Relaxed point defects in BaNd2NiO5 (Immm)

Each is one defect in a periodic cell, named by the atoms that it adds and removes. Nearby atoms may have rearranged, and its site needn't be the most stable one. Unless it was free, the lattice is the bulk crystal's, which may come from another functional.

One O vacancy (Ba12Nd24Ni12O59), relaxed in r2SCAN+U:
107
Lattice="-5.7561 8.9128 5.8694 -5.7561 -8.9128 5.8694 -7.6747 0 23.4775" pbc="T T T"
Ba 0 0 0
Nd -1.883 0 3.526
O -3.837 -4.505 4.178
O -3.821 -1.43 4.187
O -3.821 1.43 4.187
O -3.837 4.505 4.178
O -5.756 -5.908 5.869
Ba -5.756 -2.974 5.869
O -5.756 0 5.869
Ni -3.817 0 5.869
Ba -5.756 2.974 5.869
O -5.756 5.908 5.869
O -3.822 -1.43 7.554
O -3.822 1.43 7.554
Nd -5.758 0 8.235
Nd -5.742 -5.939 8.25
Nd -5.742 5.939 8.25
Nd -7.681 -2.966 9.356
Nd -7.681 2.966 9.356
O -5.755 -4.398 10.047
O -9.617 -1.543 10.02
O -5.758 -1.535 10.038
O -9.617 1.543 10.02
O -5.758 1.535 10.038
O -5.755 4.398 10.047
Ba -7.661 -5.949 11.738
Ni -9.596 -2.975 11.728
O -7.678 -2.962 11.734
Ni -5.759 -2.968 11.734
Ba -7.681 0 11.733
Ba -3.837 0 11.739
Ni -9.596 2.975 11.728
O -7.678 2.962 11.734
Ni -5.759 2.968 11.734
Ba -7.661 5.949 11.738
O -9.586 -4.408 13.433
O -9.599 -1.533 13.402
O -9.599 1.533 13.402
O -9.586 4.408 13.433
O -5.776 -1.536 13.451
O -5.776 1.536 13.451
Nd -7.686 -2.97 14.116
Nd -7.686 2.97 14.116
Nd -9.585 -5.954 15.229
Nd -9.594 0 15.214
Nd -9.585 5.954 15.229
Nd -5.792 0 15.263
O -7.669 -4.512 15.92
O -11.437 -1.432 15.941
O -7.749 -1.431 15.936
O -11.437 1.432 15.941
O -7.749 1.431 15.936
O -7.669 4.512 15.92
O -9.593 -5.978 17.608
Ba -9.594 -2.999 17.608
O -13.385 0 17.609
Ni -11.346 0 17.61
Ni -7.841 0 17.607
O -5.802 0 17.607
Ba -9.594 2.999 17.608
O -9.593 5.978 17.608
O -11.518 -4.512 19.296
O -11.438 -1.43 19.28
O -7.75 -1.431 19.275
O -11.438 1.43 19.28
O -7.75 1.431 19.275
O -11.518 4.512 19.296
Nd -9.602 -5.954 19.987
Nd -13.396 0 19.953
Nd -9.593 0 20.003
Nd -9.602 5.954 19.987
Nd -11.501 -2.97 21.101
Nd -11.501 2.97 21.101
O -9.601 -4.408 21.783
O -13.411 -1.536 21.765
O -9.588 -1.533 21.815
O -13.411 1.536 21.765
O -9.588 1.533 21.815
O -9.601 4.408 21.783
Ba -11.526 -5.949 23.478
Ni -13.428 -2.969 23.482
O -11.509 -2.962 23.482
Ni -9.591 -2.976 23.488
Ba -11.506 0 23.484
Ni -13.428 2.969 23.482
O -11.509 2.962 23.482
Ni -9.591 2.976 23.488
Ba -11.526 5.949 23.478
O -13.432 -4.398 25.169
O -13.429 -1.536 25.178
O -9.57 -1.543 25.197
O -13.429 1.536 25.178
O -9.57 1.543 25.197
O -13.432 4.398 25.169
Nd -11.506 -2.966 25.86
Nd -11.506 2.966 25.86
Nd -13.445 -5.94 26.966
Nd -13.429 0 26.981
Nd -13.445 5.94 26.966
O -15.365 -1.43 27.662
O -15.365 1.43 27.662
Ni -15.37 0 29.346
O -15.35 -4.505 31.038
O -15.365 -1.43 31.029
O -15.365 1.43 31.029
O -15.35 4.505 31.038
Nd -17.303 0 31.69
